Relaxed structures: R-3m CuAlO2(01-12) on P-3m1 Ba3MgNb2O9(10-12)

4 cells of CuAlO2(01-12) on 1 of Ba3MgNb2O9(10-12), with [2-1-10] along [1-210]; the film is strained by +4.0% and +1.6% in the plane and −1.8% along its normal. The learned potential PET-MAD placed the film on the substrate, for up to three pairs of terminations. DFT then relaxed up to 6 Å on each side of the interface, with the rest of the substrate held and the rest of the film rigid, and the same atoms of each slab alone.

The interface (32 Al, 21 Ba, 32 Cu, 7 Mg, 14 Nb and 127 O atoms), relaxed in r2SCAN+rVV10:
233
Lattice="5.7618 0 0 0 12.2314 0 0 0 51.2" pbc="T T F"
O 1.43 2.07 6.536
O 4.348 2.088 6.533
O 4.445 10.164 6.659
Ba 0.026 0.127 7.548
Nb 2.893 2.198 7.587
O 2.773 8.171 7.692
Ba 0.01 3.931 7.78
O 2.886 4.183 7.772
Ba 0.065 8.261 7.908
Nb 3.094 10.21 7.926
O 2.873 12.175 7.87
Mg 2.879 6.175 8.111
O 1.332 10.17 8.974
O 1.422 2.145 9.302
O 4.339 2.12 9.294
O 1.355 6.129 9.283
O 4.418 6.193 9.262
O 4.197 10.107 9.394
O 0.003 0.072 10.667
Ba 2.873 0.082 10.682
Nb 0 1.975 10.729
Ba 2.879 4.02 10.72
O 5.743 4.153 10.733
Nb 5.761 6.157 10.666
O 0.029 8.103 10.739
Mg 0.028 10.224 10.694
Ba 2.862 8.189 10.763
O 1.401 2.075 12.096
O 4.36 2.075 12.096
O 1.441 6.142 12.151
O 4.321 6.142 12.151
O 1.48 10.208 12.205
O 4.282 10.208 12.205
Nb 2.881 10.267 13.521
Ba 0 0.023 13.594
Mg 2.881 2.062 13.593
Ba 0 4.101 13.592
O 2.881 4.166 13.578
Ba 0 8.177 13.593
O 2.881 8.177 13.593
O 2.881 12.189 13.608
Nb 2.881 6.088 13.666
O 1.48 6.147 14.981
O 4.282 6.147 14.981
O 1.441 10.213 15.036
O 4.321 10.213 15.036
O 1.401 2.048 15.09
O 4.36 2.048 15.09
Nb 0 2.107 16.406
O 0 0.017 16.478
Ba 2.881 0.017 16.478
O 0 4.029 16.493
Ba 2.881 4.094 16.479
Mg 0 6.133 16.478
O 0 8.238 16.463
Ba 2.881 8.172 16.477
Nb 0 10.159 16.55
O 1.441 2.053 17.921
O 4.321 2.053 17.921
O 1.401 10.218 17.866
O 4.36 10.218 17.866
O 1.48 6.119 17.975
O 4.282 6.119 17.975
O 2.881 0.077 19.348
Nb 2.881 6.179 19.291
Ba 0 0.012 19.362
Nb 2.881 1.999 19.436
Ba 0 4.089 19.363
O 2.881 4.089 19.363
O 2.881 8.1 19.378
Ba 0 8.165 19.364
Mg 2.881 10.204 19.363
O 1.48 2.058 20.751
O 4.282 2.058 20.751
O 1.441 6.124 20.806
O 4.321 6.124 20.806
O 1.401 10.191 20.86
O 4.36 10.191 20.86
Mg 0.027 2.053 22.237
Ba 2.857 4.102 22.229
O 0.022 4.178 22.228
O 5.743 8.122 22.233
Ba 2.879 8.183 22.24
Nb 0.002 10.27 22.188
Ba 2.875 12.213 22.212
Nb 5.758 6.108 22.336
O 0 12.179 22.258
O 4.198 2.155 23.546
O 1.433 10.126 23.64
O 4.335 10.149 23.644
O 4.392 6.083 23.735
O 1.372 6.153 23.713
O 1.335 2.082 23.909
O 2.891 0.044 24.906
Nb 3.056 2.043 24.993
Ba 0.038 4.011 25.042
Mg 2.876 6.091 25.096
O 2.901 8.18 25.114
O 2.741 4.018 25.211
Ba 0.011 8.242 25.239
Nb 2.9 10.121 25.187
Ba 0.04 12.218 25.188
O 4.407 2.096 26.282
O 1.465 10.261 26.369
O 4.329 10.26 26.373
O 2.926 5.935 27.447
O 0.041 5.912 27.504
O 0.03 12.056 27.819
O 2.889 12.071 27.878
Cu 2.922 7.773 28.117
Al 1.471 10.911 28.136
Al 4.332 10.925 28.13
Cu 0.036 1.671 28.172
Cu 2.883 1.673 28.15
Al 1.5 4.91 28.181
Al 4.345 4.888 28.171
Cu 0.033 7.726 28.292
O 0.051 3.626 28.436
O 2.909 3.632 28.476
O 0.025 9.594 28.6
O 2.908 9.601 28.603
O 4.359 5.139 29.97
O 1.478 5.15 29.981
O 1.461 11.193 30.032
O 4.353 11.198 30.027
Cu 1.467 0.833 30.377
Cu 4.356 0.827 30.407
Al 0.039 3.891 30.395
Al 2.915 3.885 30.4
Al 0.027 10.023 30.422
Al 2.909 10.02 30.419
Cu 1.482 6.977 30.463
Cu 4.348 6.973 30.456
O 1.473 2.711 30.826
O 4.358 2.705 30.819
O 1.47 8.788 30.891
O 4.352 8.786 30.89
O 0.032 4.282 32.233
O 2.917 4.28 32.234
O 0.03 10.39 32.273
O 2.912 10.391 32.27
Cu 0.032 0.015 32.714
Cu 2.913 0.015 32.714
Al 1.473 3.073 32.714
Al 4.354 3.073 32.714
Cu 0.032 6.131 32.714
Cu 2.913 6.131 32.714
Al 1.473 9.189 32.714
Al 4.354 9.189 32.714
O 0.034 1.875 33.205
O 2.915 1.875 33.205
O 0.034 7.99 33.205
O 2.915 7.99 33.205
O 1.472 3.561 34.539
O 4.353 3.561 34.539
O 1.472 9.677 34.539
O 4.353 9.677 34.539
Al 0.033 2.363 35.03
Al 2.913 2.363 35.03
Cu 1.472 5.42 35.03
Cu 4.353 5.42 35.03
Al 0.033 8.478 35.03
Al 2.913 8.478 35.03
Cu 1.472 11.536 35.03
Cu 4.353 11.536 35.03
O 1.474 1.164 35.521
O 4.355 1.164 35.521
O 1.474 7.28 35.521
O 4.355 7.28 35.521
O 0.032 2.85 36.855
O 2.913 2.85 36.855
O 0.032 8.966 36.855
O 2.913 8.966 36.855
Al 1.473 1.652 37.346
Al 4.354 1.652 37.346
Cu 0.032 4.71 37.346
Cu 2.913 4.71 37.346
Al 1.473 7.768 37.346
Al 4.354 7.768 37.346
Cu 0.032 10.826 37.346
Cu 2.913 10.826 37.346
O 0.034 0.454 37.837
O 2.915 0.454 37.837
O 0.034 6.57 37.837
O 2.915 6.57 37.837
O 1.472 2.14 39.171
O 4.353 2.14 39.171
O 1.472 8.256 39.171
O 4.353 8.256 39.171
Al 0.033 0.942 39.662
Al 2.913 0.942 39.662
Cu 1.472 4 39.662
Cu 4.353 4 39.662
Al 0.033 7.058 39.662
Al 2.913 7.058 39.662
Cu 1.472 10.116 39.662
Cu 4.353 10.116 39.662
O 1.474 5.857 40.122
O 4.355 5.857 40.122
O 1.474 11.973 40.122
O 4.355 11.973 40.122
O 0.031 1.315 41.532
O 2.912 1.315 41.532
O 0.031 7.431 41.532
O 2.912 7.431 41.532
Cu 0.032 3.156 41.936
Cu 2.913 3.156 41.936
Cu 0.032 9.272 41.936
Cu 2.913 9.272 41.936
Al 1.471 0.114 41.972
Al 4.352 0.114 41.972
Al 1.471 6.23 41.972
Al 4.352 6.23 41.972
O 0.032 5.011 42.338
O 2.913 5.011 42.338
O 0.032 11.126 42.338
O 2.913 11.126 42.338
O 1.471 0.398 43.908
O 4.352 0.398 43.908
O 1.471 6.513 43.908
O 4.352 6.513 43.908
Al 0.032 5.163 44.171
Al 2.913 5.163 44.171
Al 0.032 11.278 44.171
Al 2.913 11.278 44.171
Cu 1.472 2.297 44.251
Cu 4.353 2.297 44.251
Cu 1.472 8.412 44.251
Cu 4.353 8.412 44.251
O 1.473 4.142 44.656
O 4.354 4.142 44.656
O 1.473 10.257 44.656
O 4.354 10.257 44.656

The strained slab of R-3m CuAlO2(01-12) alone (32 Al, 32 Cu and 64 O atoms), relaxed in r2SCAN+rVV10:
128
Lattice="5.7618 0 0 0 12.2314 0 0 0 30.24" pbc="T T F"
O 0.036 5.96 6.661
O 2.917 5.96 6.661
O 0.035 12.076 6.661
O 2.917 12.076 6.661
Cu 0.036 1.686 7.082
Cu 2.917 1.686 7.082
Al 1.476 4.945 7.149
Al 4.357 4.945 7.149
Cu 0.036 7.802 7.082
Cu 2.917 7.802 7.082
Al 1.476 11.061 7.149
Al 4.357 11.061 7.149
O 0.035 3.591 7.407
O 2.916 3.591 7.407
O 0.036 9.707 7.407
O 2.916 9.707 7.407
O 1.476 5.099 8.972
O 4.357 5.099 8.973
O 1.476 11.215 8.973
O 4.357 11.215 8.973
Al 0.036 3.878 9.338
Al 2.917 3.878 9.338
Al 0.036 9.994 9.338
Al 2.917 9.994 9.338
Cu 1.476 0.836 9.385
Cu 4.357 0.836 9.385
Cu 1.476 6.952 9.385
Cu 4.357 6.952 9.385
O 1.476 2.681 9.778
O 4.357 2.681 9.778
O 1.476 8.797 9.777
O 4.357 8.797 9.778
O 0.036 4.256 11.186
O 2.917 4.256 11.186
O 0.036 10.371 11.186
O 2.917 10.371 11.186
Al 1.477 3.056 11.646
Al 4.357 3.056 11.646
Cu 0.035 6.114 11.646
Cu 2.916 6.114 11.646
Al 1.477 9.171 11.646
Al 4.357 9.171 11.646
Cu 0.035 12.229 11.646
Cu 2.916 12.229 11.646
O 0.037 1.857 12.138
O 2.918 1.857 12.138
O 0.037 7.973 12.138
O 2.918 7.973 12.138
O 1.476 3.544 13.471
O 4.356 3.544 13.471
O 1.476 9.659 13.471
O 4.356 9.659 13.471
Al 0.036 2.345 13.962
Al 2.917 2.345 13.962
Cu 1.476 5.403 13.962
Cu 4.357 5.403 13.962
Al 0.036 8.461 13.962
Al 2.917 8.461 13.962
Cu 1.476 11.519 13.962
Cu 4.357 11.519 13.962
O 1.478 1.147 14.454
O 4.359 1.147 14.454
O 1.478 7.263 14.454
O 4.359 7.263 14.454
O 0.035 2.833 15.787
O 2.916 2.833 15.787
O 0.035 8.949 15.787
O 2.916 8.949 15.787
Al 1.477 1.635 16.278
Al 4.357 1.635 16.278
Cu 0.035 4.693 16.278
Cu 2.916 4.693 16.278
Al 1.477 7.751 16.278
Al 4.357 7.751 16.278
Cu 0.035 10.809 16.278
Cu 2.916 10.809 16.278
O 0.037 0.437 16.77
O 2.918 0.437 16.77
O 0.037 6.552 16.77
O 2.918 6.552 16.77
O 1.476 2.123 18.104
O 4.356 2.123 18.104
O 1.476 8.239 18.104
O 4.356 8.239 18.104
Al 0.036 0.925 18.594
Al 2.917 0.925 18.594
Cu 1.476 3.983 18.594
Cu 4.357 3.983 18.594
Al 0.036 7.04 18.594
Al 2.917 7.04 18.594
Cu 1.476 10.098 18.594
Cu 4.357 10.098 18.594
O 1.477 5.84 19.054
O 4.358 5.84 19.054
O 1.477 11.956 19.054
O 4.358 11.956 19.054
O 0.034 1.298 20.465
O 2.915 1.298 20.465
O 0.034 7.414 20.465
O 2.915 7.414 20.465
Al 1.475 0.097 20.905
Al 4.356 0.097 20.905
Cu 0.036 3.139 20.869
Cu 2.917 3.139 20.869
Al 1.475 6.213 20.905
Al 4.356 6.213 20.905
Cu 0.036 9.255 20.869
Cu 2.917 9.255 20.869
O 0.035 4.993 21.27
O 2.916 4.993 21.27
O 0.035 11.109 21.27
O 2.916 11.109 21.27
O 1.474 0.38 22.84
O 4.355 0.38 22.84
O 1.474 6.496 22.84
O 4.355 6.496 22.84
Al 0.036 5.145 23.103
Al 2.917 5.145 23.103
Al 0.036 11.261 23.103
Al 2.917 11.261 23.103
Cu 1.476 2.279 23.183
Cu 4.357 2.279 23.183
Cu 1.476 8.395 23.183
Cu 4.357 8.395 23.183
O 1.477 4.125 23.588
O 4.358 4.125 23.588
O 1.477 10.24 23.588
O 4.358 10.24 23.588
